Relaxed surfaces of BaO (P63/mmc)

Miller indices refer to the conventional cell with roughly a = 3.8 Å, c = 6.5 Å. A slab's termination, or an adsorbate's site, needn't be the most stable one. Unless it was free, the lattice is the bulk crystal's, which may come from another functional.

A (10-12) slab (14 Ba and 14 O atoms), relaxed in PBEsol:
28
Lattice="3.7465 0 0 0 9.2118 0 0 0 30.3849" pbc="T T F"
Ba 1.873 0.408 8.058
O 0 2.024 8.34
Ba 1.873 4.359 8.635
O 1.873 6.836 8.579
Ba 0 7.293 10.166
O 1.873 0.168 10.548
O 0 4.593 10.451
Ba 0 1.982 10.99
Ba 1.873 5.051 12.516
O 1.873 2.36 12.938
O 0 6.902 12.911
Ba 1.873 8.89 13.259
Ba 0 2.756 14.808
O 0 0.069 15.192
O 1.873 4.675 15.192
Ba 0 6.595 15.577
Ba 1.873 0.461 17.126
O 1.873 6.991 17.447
O 0 2.449 17.474
Ba 1.873 4.299 17.869
Ba 0 7.369 19.395
O 1.873 9.183 19.837
O 0 4.758 19.934
Ba 0 2.057 20.219
O 1.873 2.515 21.805
Ba 1.873 4.992 21.75
O 0 7.326 22.045
Ba 1.873 8.943 22.327

A (10-10) slab (10 Ba and 10 O atoms), relaxed in PBEsol:
20
Lattice="3.7465 0 0 0 6.5382 0 0 0 30.9413" pbc="T T F"
Ba 0 4.904 8.095
O 1.873 3.403 9.039
O 1.873 6.404 9.039
Ba 0 1.635 9.927
Ba 1.873 4.904 11.252
O 0 0.016 12.218
O 0 3.253 12.218
Ba 1.873 1.635 13.274
Ba 0 4.904 14.416
O 1.873 0 15.471
O 1.873 3.269 15.471
Ba 0 1.635 16.525
Ba 1.873 4.904 17.668
O 0 3.285 18.723
O 0 6.522 18.723
Ba 1.873 1.635 19.689
Ba 0 4.904 21.014
O 1.873 0.134 21.902
O 1.873 3.135 21.902
Ba 0 1.635 22.846

A (20-23) slab (32 Ba and 32 O atoms), relaxed in PBEsol:
64
Lattice="7.493 0 0 1.8732 16.3015 0 0 0 26.2107" pbc="T T F"
O 1.867 16.005 8.427
Ba 5.617 13.257 8.635
Ba 5.625 9.519 8.704
Ba 1.873 9.737 8.691
O 3.888 11.317 8.725
O 7.355 11.326 8.723
Ba 1.871 13.703 8.786
O 1.876 7.292 9.505
Ba 1.813 0.947 9.551
Ba 5.675 0.931 9.557
O 5.622 7.15 9.639
O 3.727 2.812 9.785
Ba 5.615 4.704 9.928
Ba 1.878 4.768 9.909
O 7.496 2.664 9.957
O 3.905 14.158 10.325
O 7.329 14.169 10.319
Ba 3.721 7.795 11.181
Ba 7.522 7.783 11.187
O 1.87 9.876 11.197
O 5.627 9.759 11.301
Ba 3.764 11.686 11.379
Ba 7.475 11.688 11.377
O 3.701 5.234 11.821
O 7.539 5.217 11.862
O 1.872 0.669 12.193
O 5.619 0.673 12.185
Ba 5.619 15.031 12.156
Ba 1.872 15.113 12.205
Ba 3.734 2.666 12.446
Ba 7.502 2.672 12.539
O 1.873 12.504 13.035
O 5.62 12.35 13.175
Ba 5.611 5.88 13.671
Ba 1.886 5.886 13.765
O 3.748 7.884 14.017
O 7.493 7.879 14.026
Ba 5.621 9.741 14.006
Ba 1.874 9.823 14.055
O 5.574 3.335 14.348
O 1.918 3.319 14.39
Ba 3.729 13.168 14.832
Ba 7.511 13.166 14.834
O 1.866 15.095 14.91
Ba 1.899 0.757 15.03
Ba 5.591 0.77 15.024
O 5.623 14.977 15.014
O 3.588 10.696 15.886
O 7.657 10.685 15.892
Ba 3.742 3.784 16.301
Ba 7.497 3.848 16.283
O 5.617 5.888 16.254
O 1.892 5.74 16.426
O 7.491 1.402 16.571
O 3.744 1.261 16.706
Ba 3.807 7.605 16.659
Ba 7.438 7.621 16.654
Ba 5.622 11.151 17.425
O 3.605 13.537 17.485
O 7.631 13.528 17.488
Ba 5.62 15.116 17.52
Ba 1.868 15.334 17.507
Ba 1.876 11.596 17.576
O 5.626 8.848 17.784

A (11-22) slab (28 Ba and 28 O atoms), relaxed in PBEsol:
56
Lattice="7.5356 0 0 0 12.9782 0 0 0 27.1773" pbc="T T F"
Ba 7.117 4.138 7.926
Ba 3.32 12.069 7.997
O 1.283 0.081 8.835
O 5.085 3.115 8.765
O 0.169 6.204 8.887
O 3.917 10.011 8.964
Ba 6.503 1.007 9.514
Ba 2.745 2.229 9.465
Ba 5.987 7.741 9.636
Ba 2.194 8.5 9.679
O 4.059 0.074 10.144
O 0.304 3.169 10.084
O 3.674 6.624 10.525
O 7.399 9.641 10.613
Ba 5.246 4.436 11.031
Ba 1.414 5.396 11.058
Ba 1.399 11.778 11.13
Ba 5.124 10.83 11.153
O 3.003 3.182 11.809
O 6.697 0.008 11.93
O 6.6 6.57 11.945
O 2.764 9.7 12.069
Ba 4.393 1.095 12.737
Ba 0.654 2.133 12.713
Ba 4.233 7.611 12.867
Ba 0.432 8.622 12.916
O 5.833 3.173 13.385
O 1.948 0 13.589
O 1.948 6.489 13.589
O 5.598 9.805 13.793
Ba 3.463 4.356 14.262
Ba 7.198 5.367 14.31
Ba 7.037 11.883 14.44
Ba 3.242 10.845 14.465
O 1.131 3.278 15.109
O 4.83 6.409 15.232
O 4.734 12.971 15.247
O 0.893 9.796 15.368
Ba 2.497 1.2 16.048
Ba 6.307 2.148 16.024
Ba 2.481 7.582 16.119
Ba 6.184 8.542 16.146
O 4.031 3.337 16.564
O 0.221 6.355 16.653
O 7.372 12.904 17.033
O 3.592 9.81 17.093
Ba 1.701 4.478 17.499
Ba 5.444 5.237 17.541
Ba 1.15 10.749 17.712
Ba 4.928 11.971 17.663
O 7.513 2.967 18.214
O 3.726 6.775 18.291
O 2.612 12.897 18.342
O 6.346 9.863 18.412
Ba 0.575 0.91 19.181
Ba 4.314 8.84 19.251

A (20-21) slab (28 Ba and 28 O atoms), relaxed in PBEsol:
56
Lattice="7.493 0 0 1.8732 13.473 0 0 0 26.8217" pbc="T T F"
Ba 1.877 4.946 8.191
Ba 5.62 4.916 8.158
O 9.34 13.407 8.492
O 3.751 3.193 8.64
O 7.474 3.198 8.895
Ba 1.802 1.373 9.259
Ba 5.674 1.368 9.297
O 3.756 6.105 9.406
O 7.491 6.142 9.444
Ba 5.624 11.2 9.68
Ba 1.874 11.403 9.747
O 3.887 9.546 10.397
O 7.357 9.549 10.437
Ba 1.875 7.773 10.717
Ba 5.617 7.651 10.76
O 3.88 12.646 10.981
O 7.372 12.651 11.028
Ba 3.745 4.198 11.25
Ba 7.496 4.243 11.303
O 1.861 2.328 11.775
O 5.63 2.327 11.877
Ba 3.735 0.508 12.459
Ba 7.5 0.556 12.454
O 1.915 5.567 12.522
O 5.583 5.53 12.65
Ba 3.772 10.538 12.84
Ba 7.471 10.532 12.847
O 1.869 8.744 13.27
O 5.624 8.731 13.551
Ba 3.721 6.937 13.981
Ba 7.515 6.943 13.975
O 1.91 11.945 14.172
O 5.578 11.907 14.3
Ba 5.613 3.445 14.368
Ba 1.885 3.494 14.363
O 7.482 1.675 14.945
O 3.759 1.674 15.047
Ba 7.49 13.232 15.519
Ba 3.748 13.277 15.571
O 3.613 4.829 15.841
O 7.614 4.824 15.794
Ba 5.618 9.702 16.105
Ba 1.876 9.824 16.061
O 3.606 7.929 16.425
O 7.629 7.926 16.384
Ba 5.619 6.072 17.075
Ba 1.869 6.274 17.142
O 7.495 11.333 17.378
O 3.737 11.37 17.416
Ba 7.439 2.634 17.525
Ba 3.818 2.628 17.563
O 5.638 0.804 17.926
O 1.869 0.809 18.182
O 5.646 4.068 18.33
Ba 5.616 12.529 18.631
Ba 1.873 12.559 18.664

A (10-11) slab (20 Ba and 20 O atoms), relaxed in PBEsol:
40
Lattice="7.493 0 0 1.8732 7.299 0 0 0 30.3319" pbc="T T F"
O 1.887 7.14 8.48
Ba 5.638 4.717 9.122
Ba 1.907 4.92 9.22
O 3.889 2.972 9.376
Ba 1.773 1.175 9.504
Ba 5.641 1.02 9.558
O 7.35 2.897 9.618
O 3.909 5.815 10.712
O 7.393 5.795 10.812
Ba 3.769 3.399 12.032
Ba 7.476 3.43 12.121
O 1.866 1.482 12.174
O 5.613 1.437 12.301
Ba 5.601 6.822 12.463
Ba 1.884 6.871 12.454
O 1.928 4.44 13.674
O 5.572 4.401 13.779
Ba 1.886 1.988 14.923
Ba 5.611 1.958 14.942
O 0.017 0.062 15.081
O 3.73 0.026 15.251
Ba 3.733 5.399 15.409
Ba 7.501 5.429 15.39
O 7.541 2.985 16.553
O 3.691 2.946 16.658
Ba 3.735 0.516 17.878
Ba 7.511 0.565 17.869
O 7.5 5.95 18.031
Ba 5.637 3.957 18.21
O 3.753 5.905 18.158
Ba 1.85 3.988 18.3
O 5.72 1.591 19.52
O 1.711 1.572 19.62
O 5.762 4.49 20.714
Ba 3.847 6.211 20.828
Ba 7.472 6.367 20.774
O 1.731 4.415 20.956
Ba 3.713 2.467 21.112
Ba 7.475 2.67 21.21
O 3.733 0.247 21.852

A (11-20) slab (14 Ba and 14 O atoms), relaxed in PBEsol:
28
Lattice="6.4891 0 0 0 6.5382 0 0 0 27.0395" pbc="T T F"
Ba 5.066 1.635 7.864
Ba 1.423 4.904 7.864
O 3.245 0 8.242
O 3.245 3.269 8.242
O 0 0 9.502
O 0 3.269 9.502
Ba 2.039 1.635 9.804
Ba 4.45 4.904 9.804
Ba 5.339 1.635 11.629
Ba 1.151 4.904 11.629
O 3.245 0 11.735
O 3.245 3.269 11.735
O 0 0 13.52
Ba 2.146 1.635 13.52
O 0 3.269 13.52
Ba 4.343 4.904 13.52
O 3.245 0 15.305
O 3.245 3.269 15.305
Ba 5.339 1.635 15.41
Ba 1.151 4.904 15.41
Ba 2.039 1.635 17.235
Ba 4.45 4.904 17.235
O 0 0 17.538
O 0 3.269 17.538
O 3.245 0 18.797
O 3.245 3.269 18.797
Ba 5.066 1.635 19.176
Ba 1.423 4.904 19.176

A (21-30) slab (18 Ba and 18 O atoms), relaxed in PBEsol with the first 12 atoms held:
36
Lattice="6.5382 0 0 0 9.9123 0 0 0 26.4282" pbc="T T F"
Ba 4.904 0 11.579
O 0 7.788 11.988
O 3.269 7.788 11.988
Ba 1.635 5.664 12.397
Ba 4.904 3.54 12.805
O 0 1.416 13.214
O 3.269 1.416 13.214
Ba 1.635 9.204 13.623
Ba 4.904 7.08 14.032
O 0 4.956 14.44
O 3.269 4.956 14.44
Ba 1.635 2.832 14.849
Ba 4.904 8.956 8.006
Ba 1.635 5.386 8.621
O 0 7.207 8.635
O 3.269 7.207 8.635
Ba 4.904 2.716 9.096
O 3.423 0.767 9.53
O 6.384 0.767 9.53
Ba 1.635 8.724 9.932
Ba 4.904 6.315 10.416
O 0.015 4.186 10.551
O 3.254 4.186 10.551
Ba 1.635 2.155 11.015
Ba 4.904 0.677 15.413
O 3.284 8.558 15.877
O 6.523 8.558 15.877
Ba 1.635 6.429 16.012
Ba 4.904 4.02 16.496
O 0.154 2.065 16.898
O 3.115 2.065 16.898
Ba 1.635 0.117 17.332
O 0 5.538 17.793
O 3.269 5.538 17.793
Ba 4.904 7.359 17.807
Ba 1.635 3.789 18.423
